Relaxed structures from a DFT study of CoCp2 adsorbed on bare anatase TiO2(101)

They can include metastable forms and reference structures, such as a clean host or a free molecule. Learned potentials proposed many of the starting structures, and made any amorphous part.

A slab (C10CoH10O96Ti48, net moment 1 μB), relaxed in r2SCAN+rVV10 with the first 36 atoms held:
165
Lattice="11.3252 0 0 0 10.2475 0 0 0 34" pbc="T T F"
O 3.773 1.525 5
O 7.548 1.525 5
O 11.323 1.525 5
O 1.885 6.649 5
O 5.661 6.649 5
O 9.436 6.649 5
O 1.886 3.627 5.66
O 5.661 3.627 5.66
O 9.436 3.627 5.66
O 3.773 8.751 5.66
O 7.548 8.751 5.66
O 11.323 8.751 5.66
Ti 3.774 3.12 5.878
Ti 7.549 3.12 5.878
Ti 11.324 3.12 5.878
Ti 1.886 8.243 5.878
Ti 5.661 8.243 5.878
Ti 9.436 8.243 5.878
Ti 3.773 0.345 6.408
Ti 7.548 0.345 6.408
Ti 11.323 0.345 6.408
O 3.773 5.083 6.402
O 7.548 5.083 6.402
O 11.323 5.083 6.402
Ti 1.885 5.469 6.408
Ti 5.66 5.469 6.408
Ti 9.435 5.469 6.408
O 1.886 10.207 6.402
O 5.661 10.207 6.402
O 9.436 10.207 6.402
O 3.773 2.171 7.378
O 7.549 2.171 7.378
O 11.324 2.171 7.378
O 1.886 7.295 7.378
O 5.661 7.295 7.378
O 9.436 7.295 7.378
O 1.886 5.039 8.45
O 3.774 10.163 8.45
O 11.323 10.163 8.45
O 5.661 5.038 8.451
O 9.435 5.038 8.451
O 7.548 10.162 8.451
Ti 3.774 1.667 9.318
Ti 7.549 1.665 9.319
Ti 11.323 1.667 9.318
Ti 1.886 6.789 9.319
Ti 5.662 6.788 9.32
Ti 9.435 6.788 9.32
O 1.886 2.061 9.379
O 5.661 2.061 9.379
O 9.436 2.061 9.379
O 3.774 7.185 9.377
O 7.549 7.184 9.378
O 11.323 7.185 9.377
O 3.774 3.563 9.937
O 7.549 3.563 9.939
O 11.323 3.563 9.937
O 1.886 8.687 9.935
O 5.662 8.686 9.937
O 9.436 8.686 9.937
Ti 1.886 3.945 9.985
Ti 5.662 3.946 9.988
Ti 9.436 3.946 9.988
Ti 3.774 9.067 9.983
Ti 7.549 9.069 9.987
Ti 11.323 9.067 9.983
O 3.774 0.6 10.849
O 11.323 0.6 10.849
O 1.887 5.726 10.849
O 7.548 0.6 10.85
O 5.663 5.724 10.851
O 9.436 5.724 10.851
O 1.886 3.516 11.955
O 5.661 3.514 11.961
O 9.436 3.514 11.961
O 3.775 8.636 11.955
O 7.549 8.636 11.959
O 11.323 8.636 11.955
Ti 3.776 0.176 12.794
Ti 7.549 0.171 12.804
Ti 11.322 0.176 12.795
Ti 1.886 5.298 12.802
Ti 5.664 5.295 12.806
Ti 9.435 5.295 12.806
O 1.886 0.548 12.873
O 5.662 0.547 12.877
O 9.436 0.547 12.877
O 3.775 5.672 12.874
O 7.549 5.671 12.879
O 11.324 5.672 12.874
O 3.775 2.053 13.424
O 7.549 2.052 13.427
O 11.323 2.053 13.424
O 1.887 7.176 13.427
O 5.662 7.176 13.429
O 9.436 7.176 13.428
Ti 1.887 2.45 13.465
Ti 5.663 2.452 13.476
Ti 9.435 2.452 13.476
Ti 3.775 7.572 13.466
Ti 7.549 7.576 13.477
Ti 11.323 7.572 13.467
O 1.887 4.196 14.361
O 5.664 4.195 14.366
O 9.437 4.195 14.366
O 3.774 9.317 14.357
O 7.549 9.317 14.363
O 11.324 9.317 14.358
O 1.885 1.942 15.412
O 5.665 1.94 15.429
O 9.433 1.941 15.429
O 3.777 7.06 15.424
O 7.55 7.06 15.432
O 11.322 7.061 15.425
Ti 3.778 8.893 16.348
Ti 11.321 8.893 16.349
Ti 1.887 3.775 16.365
Ti 5.66 3.77 16.379
Ti 9.44 3.77 16.38
O 7.55 4.144 16.428
O 0.002 4.153 16.416
O 3.772 4.153 16.414
Ti 7.55 8.886 16.377
O 1.887 9.272 16.402
O 5.662 9.271 16.412
O 9.438 9.271 16.412
Ti 1.888 0.985 16.892
Ti 5.67 0.992 16.92
Ti 9.431 0.992 16.92
Ti 0 6.121 16.924
Ti 3.776 6.121 16.923
Ti 7.55 6.116 16.929
O 0.002 0.481 17.143
O 3.773 0.481 17.142
O 7.55 0.486 17.15
O 1.888 5.61 17.156
O 5.66 5.61 17.155
O 9.44 5.611 17.155
O 1.888 2.574 17.799
O 5.641 2.579 17.813
O 9.46 2.579 17.813
O 0.01 7.719 17.806
O 3.767 7.719 17.805
O 7.549 7.709 17.81
H 0.263 1.763 19.403
H 3.557 1.767 19.384
H 0.267 9.296 19.413
H 3.563 9.299 19.401
C 0.246 1.122 20.273
C 3.585 1.127 20.255
C 0.255 9.95 20.275
C 3.584 9.955 20.261
Co 1.923 0.42 21.25
C 0.286 1.562 21.632
C 3.558 1.571 21.613
C 0.297 9.516 21.637
C 3.558 9.525 21.625
H 3.52 2.601 21.934
H 0.322 2.591 21.955
H 0.343 8.488 21.963
H 3.52 8.498 21.954
C 0.281 0.417 22.478
C 3.578 0.428 22.462
H 3.543 0.433 23.541
H 0.326 0.419 23.556

A slab (C10CoH10O96Ti48, net moment 1 μB), relaxed in r2SCAN+rVV10 with the first 36 atoms held:
165
Lattice="11.3252 0 0 0 10.2475 0 0 0 34" pbc="T T F"
O 3.773 1.525 5
O 7.548 1.525 5
O 11.323 1.525 5
O 1.885 6.649 5
O 5.661 6.649 5
O 9.436 6.649 5
O 1.886 3.627 5.66
O 5.661 3.627 5.66
O 9.436 3.627 5.66
O 3.773 8.751 5.66
O 7.548 8.751 5.66
O 11.323 8.751 5.66
Ti 3.774 3.12 5.878
Ti 7.549 3.12 5.878
Ti 11.324 3.12 5.878
Ti 1.886 8.243 5.878
Ti 5.661 8.243 5.878
Ti 9.436 8.243 5.878
Ti 3.773 0.345 6.408
Ti 7.548 0.345 6.408
Ti 11.323 0.345 6.408
O 3.773 5.083 6.402
O 7.548 5.083 6.402
O 11.323 5.083 6.402
Ti 1.885 5.469 6.408
Ti 5.66 5.469 6.408
Ti 9.435 5.469 6.408
O 1.886 10.207 6.402
O 5.661 10.207 6.402
O 9.436 10.207 6.402
O 3.773 2.171 7.378
O 7.549 2.171 7.378
O 11.324 2.171 7.378
O 1.886 7.295 7.378
O 5.661 7.295 7.378
O 9.436 7.295 7.378
O 1.886 5.039 8.45
O 3.774 10.163 8.45
O 11.323 10.163 8.45
O 5.661 5.038 8.451
O 9.436 5.038 8.451
O 7.549 10.162 8.451
Ti 3.774 1.667 9.318
Ti 7.549 1.665 9.32
Ti 11.323 1.667 9.318
Ti 1.886 6.789 9.319
Ti 5.662 6.788 9.32
Ti 9.435 6.788 9.32
O 1.886 2.061 9.379
O 5.661 2.061 9.379
O 9.436 2.061 9.379
O 3.774 7.185 9.377
O 7.549 7.185 9.378
O 11.324 7.185 9.377
O 3.774 3.563 9.937
O 7.549 3.563 9.939
O 11.324 3.563 9.937
O 1.886 8.687 9.935
O 5.662 8.686 9.937
O 9.436 8.686 9.937
Ti 1.886 3.946 9.985
Ti 5.662 3.946 9.988
Ti 9.436 3.946 9.988
Ti 3.774 9.067 9.983
Ti 7.549 9.069 9.987
Ti 11.323 9.067 9.983
O 3.775 0.6 10.849
O 11.323 0.6 10.849
O 1.886 5.725 10.849
O 7.549 0.6 10.851
O 5.663 5.724 10.851
O 9.435 5.724 10.851
O 1.887 3.516 11.956
O 5.662 3.514 11.961
O 9.436 3.514 11.961
O 3.775 8.636 11.955
O 7.549 8.636 11.96
O 11.324 8.636 11.955
Ti 3.776 0.176 12.795
Ti 7.549 0.171 12.804
Ti 11.322 0.176 12.795
Ti 1.887 5.298 12.802
Ti 5.664 5.295 12.806
Ti 9.435 5.295 12.806
O 1.887 0.548 12.873
O 5.662 0.547 12.877
O 9.437 0.547 12.878
O 3.775 5.672 12.874
O 7.549 5.671 12.878
O 11.324 5.672 12.874
O 3.775 2.053 13.424
O 7.549 2.052 13.427
O 11.323 2.053 13.424
O 1.887 7.176 13.427
O 5.662 7.176 13.429
O 9.436 7.176 13.428
Ti 1.887 2.45 13.465
Ti 5.664 2.452 13.476
Ti 9.435 2.452 13.477
Ti 3.775 7.572 13.466
Ti 7.549 7.576 13.477
Ti 11.323 7.572 13.467
O 1.887 4.196 14.361
O 5.663 4.195 14.366
O 9.436 4.195 14.367
O -0.001 9.317 14.358
O 3.775 9.317 14.357
O 7.549 9.317 14.363
O 1.886 1.942 15.413
O 5.666 1.941 15.429
O 9.434 1.94 15.43
O 3.776 7.06 15.425
O 7.55 7.06 15.432
O 11.322 7.06 15.425
Ti 3.778 8.893 16.348
Ti 11.321 8.893 16.348
Ti 1.887 3.775 16.366
Ti 5.66 3.77 16.38
Ti 9.44 3.769 16.38
O 7.55 4.144 16.428
O 0.002 4.153 16.415
O 3.772 4.154 16.415
Ti 7.55 8.886 16.378
O 1.887 9.273 16.402
O 5.662 9.271 16.412
O 9.438 9.271 16.412
Ti 1.887 0.985 16.893
Ti 5.67 0.992 16.919
Ti 9.431 0.992 16.921
Ti -0.001 6.121 16.923
Ti 3.775 6.122 16.923
Ti 7.55 6.116 16.929
O 0.002 0.48 17.145
O 3.773 0.481 17.142
O 7.55 0.486 17.151
O 1.887 5.609 17.157
O 5.659 5.611 17.155
O 9.44 5.611 17.155
O 1.888 2.574 17.8
O 5.64 2.579 17.812
O 9.46 2.579 17.813
O 0.01 7.719 17.805
O 3.766 7.72 17.805
O 7.55 7.709 17.811
H 0.269 1.755 19.42
H 3.564 1.772 19.379
H 0.307 9.288 19.401
H 3.6 9.304 19.41
C 0.261 1.105 20.282
C 3.601 1.137 20.253
C 0.288 9.933 20.27
C 3.615 9.965 20.266
Co 1.947 0.413 21.253
C 0.297 1.53 21.647
C 3.567 1.586 21.609
C 0.335 9.484 21.627
C 3.597 9.54 21.632
H 3.515 2.617 21.925
H 0.394 8.454 21.942
H 0.321 2.555 21.982
H 3.573 8.515 21.967
C 0.305 0.375 22.481
C 3.602 0.448 22.464
H 3.567 0.458 23.542
H 0.351 0.367 23.558

A slab (C10CoH10O96Ti48, net moment 1 μB), relaxed in r2SCAN+rVV10 with the first 36 atoms held:
165
Lattice="11.3252 0 0 0 10.2475 0 0 0 34" pbc="T T F"
O 3.773 1.525 5
O 7.548 1.525 5
O 11.323 1.525 5
O 1.885 6.649 5
O 5.661 6.649 5
O 9.436 6.649 5
O 1.886 3.627 5.66
O 5.661 3.627 5.66
O 9.436 3.627 5.66
O 3.773 8.751 5.66
O 7.548 8.751 5.66
O 11.323 8.751 5.66
Ti 3.774 3.12 5.878
Ti 7.549 3.12 5.878
Ti 11.324 3.12 5.878
Ti 1.886 8.243 5.878
Ti 5.661 8.243 5.878
Ti 9.436 8.243 5.878
Ti 3.773 0.345 6.408
Ti 7.548 0.345 6.408
Ti 11.323 0.345 6.408
O 3.773 5.083 6.402
O 7.548 5.083 6.402
O 11.323 5.083 6.402
Ti 1.885 5.469 6.408
Ti 5.66 5.469 6.408
Ti 9.435 5.469 6.408
O 1.886 10.207 6.402
O 5.661 10.207 6.402
O 9.436 10.207 6.402
O 3.773 2.171 7.378
O 7.549 2.171 7.378
O 11.324 2.171 7.378
O 1.886 7.295 7.378
O 5.661 7.295 7.378
O 9.436 7.295 7.378
O 5.66 5.039 8.45
O 9.436 5.039 8.45
O 1.885 5.038 8.451
O 3.773 10.162 8.451
O 7.548 10.162 8.45
O 11.323 10.162 8.451
Ti 3.773 1.664 9.319
Ti 7.548 1.666 9.317
Ti 11.324 1.665 9.319
Ti 1.886 6.788 9.32
Ti 5.66 6.789 9.319
Ti 9.436 6.789 9.319
O 1.885 2.06 9.38
O 5.661 2.06 9.379
O 9.436 2.061 9.379
O 3.773 7.184 9.378
O 7.548 7.185 9.377
O 11.324 7.184 9.378
O 3.773 3.563 9.936
O 7.548 3.563 9.935
O 11.323 3.563 9.937
O 1.886 8.686 9.937
O 5.66 8.686 9.937
O 9.436 8.686 9.937
Ti 1.885 3.945 9.987
Ti 5.66 3.945 9.984
Ti 9.436 3.946 9.984
Ti 3.772 9.069 9.987
Ti 7.548 9.067 9.983
Ti 11.324 9.068 9.985
O 7.549 0.6 10.85
O 5.659 5.725 10.849
O 9.436 5.724 10.849
O 3.772 0.599 10.851
O 11.323 0.6 10.851
O 1.886 5.724 10.851
O 1.885 3.513 11.959
O 5.66 3.514 11.955
O 9.435 3.515 11.957
O 3.772 8.635 11.96
O 7.547 8.636 11.956
O 11.324 8.636 11.958
Ti 3.772 0.17 12.803
Ti 7.548 0.175 12.794
Ti 11.324 0.172 12.799
Ti 1.886 5.294 12.804
Ti 5.658 5.297 12.801
Ti 9.436 5.296 12.803
O 1.885 0.542 12.882
O 5.661 0.545 12.875
O 9.435 0.546 12.877
O 3.772 5.669 12.878
O 7.548 5.671 12.872
O 11.323 5.67 12.875
O 3.771 2.052 13.42
O 7.548 2.051 13.424
O 11.323 2.052 13.422
O 1.885 7.175 13.429
O 5.66 7.174 13.429
O 9.435 7.175 13.426
Ti 5.659 2.449 13.465
Ti 1.885 2.45 13.475
Ti 9.436 2.451 13.467
Ti 3.772 7.574 13.477
Ti 7.547 7.569 13.466
Ti 11.324 7.571 13.47
O 1.883 4.191 14.364
O 5.663 4.193 14.36
O 9.435 4.194 14.364
O 3.777 9.315 14.365
O 7.549 9.314 14.362
O 11.318 9.314 14.364
O 1.884 1.934 15.429
O 5.648 1.938 15.413
O 9.443 1.94 15.418
O 3.771 7.058 15.433
O 7.55 7.056 15.424
O 11.323 7.053 15.424
Ti 7.547 8.889 16.343
Ti 1.885 3.762 16.377
Ti 5.66 3.77 16.365
Ti 9.434 3.765 16.375
O 3.774 4.144 16.416
O 7.55 4.149 16.411
O 11.319 4.14 16.418
Ti 0.01 8.882 16.36
Ti 3.772 8.882 16.377
O 1.886 9.265 16.412
O 5.661 9.265 16.423
O 9.436 9.259 16.429
Ti 1.885 0.99 16.923
Ti 5.647 0.991 16.9
Ti 9.435 0.983 16.897
Ti 0 6.108 16.919
Ti 3.771 6.112 16.928
Ti 7.547 6.115 16.921
O 3.771 0.482 17.146
O 7.547 0.48 17.13
O 1.884 5.603 17.15
O 11.321 0.475 17.155
O 5.663 5.605 17.152
O 9.434 5.603 17.164
O 1.879 2.577 17.81
O 5.675 2.577 17.796
O 9.418 2.562 17.811
O 0.003 7.7 17.803
O 3.78 7.704 17.813
O 7.549 7.711 17.809
H 9.489 8.731 18.956
H 6.474 9.423 19.204
H 7.387 1.735 19.382
H 10.493 0.898 19.715
C 9.688 9.063 19.963
C 6.594 10.009 20.106
C 7.095 1.101 20.206
C 10.218 0.08 20.366
C 9.436 8.294 21.135
Co 8.339 10.026 21.146
H 9.008 7.304 21.15
C 6.366 9.518 21.421
C 7.198 1.42 21.584
H 6.018 8.528 21.671
C 10.248 0.107 21.785
H 7.585 2.342 21.99
C 6.773 0.282 22.338
C 9.757 9.097 22.263
H 10.556 0.942 22.396
H 9.636 8.82 23.299
H 6.772 0.201 23.415
